Relaxed surfaces of CsNbOF4 (C2)

Miller indices refer to the conventional cell with roughly a = 9.4 Å, b = 4.0 Å, c = 6.4 Å, beta = 110.0°. A slab's termination, or an adsorbate's site, needn't be the most stable one. Unless it was free, the lattice is the bulk crystal's, which may come from another functional.

A (20-1) slab (6 Cs, 24 F, 6 Nb and 6 O atoms), relaxed in r2SCAN+rVV10 with the first 20 atoms held:
42
Lattice="2.0159 6.6194 0 -8.0635 0 0 0 0 30.3933" pbc="T T F"
F -4.047 1.415 12.423
F -0.016 1.415 12.423
Cs -5.994 3.702 12.861
Cs -1.962 3.702 12.861
F -4.047 5.99 13.299
F -0.016 5.99 13.299
F -6.059 1.592 15.024
F -2.027 1.592 15.024
O -6.041 6.283 15.197
Nb -3.797 6.283 15.197
O -2.009 6.283 15.197
Nb 0.235 6.283 15.197
F -4.043 4.355 15.369
F -0.011 4.355 15.369
F -4.047 6.576 17.094
F -0.016 6.576 17.094
Cs -3.978 2.244 17.532
Cs 0.054 2.244 17.532
F -6.063 4.531 17.97
F -2.031 4.531 17.97
Cs 0.028 5.15 8.501
F -3.979 0.856 8.638
F -0.077 0.951 8.656
F -4.104 3.029 10.362
F 0.055 3.034 10.403
O -6.039 1.081 10.537
Nb -3.788 1.137 10.536
O -2.007 1.189 10.541
Nb 0.256 1.086 10.552
F -6.144 5.819 10.71
F -1.928 5.834 10.731
F -0.072 0.102 19.647
F -3.985 0.126 19.735
Nb -1.782 4.833 19.848
O -0.007 4.805 19.848
Nb -5.785 4.825 19.853
O -4.007 4.809 19.861
F -6.058 2.928 20.023
F -2.023 2.883 19.97
F -6.118 5.078 21.736
F -1.965 4.94 21.765
Cs -1.932 0.795 21.888

A (10-1) slab (4 Cs, 16 F, 4 Nb and 4 O atoms), relaxed in r2SCAN+rVV10 with the first 12 atoms held:
28
Lattice="4.0318 0 0 0 9.3312 0 0 0 29.8994" pbc="T T F"
F 4.021 5.039 12.477
Cs 0.054 2.129 13.293
Nb 0.235 6.795 13.293
O 2.023 6.795 13.293
F 4.021 8.55 14.109
F 2 3.89 14.817
F 4.016 6.099 15.082
F 2.005 1.439 15.791
O 0.007 3.194 16.606
Nb 2.251 3.194 16.606
Cs 2.069 7.86 16.606
F 2.005 4.95 17.422
F 1.986 1.933 8.474
F 2.015 8.556 9.359
Nb 2.262 0.98 10.089
O 0.004 1.021 10.152
Cs 2.063 5.596 10.157
F 2.032 2.751 10.988
F 4.014 7.414 11.484
F 1.995 0.331 11.902
F 4.011 0.327 17.997
F 1.998 2.575 18.416
F 0.016 7.238 18.912
Cs 0.047 4.393 19.743
O 2.019 8.968 19.747
Nb 0.247 9.009 19.811
F 4.031 1.433 20.54
F 4.002 8.056 21.425
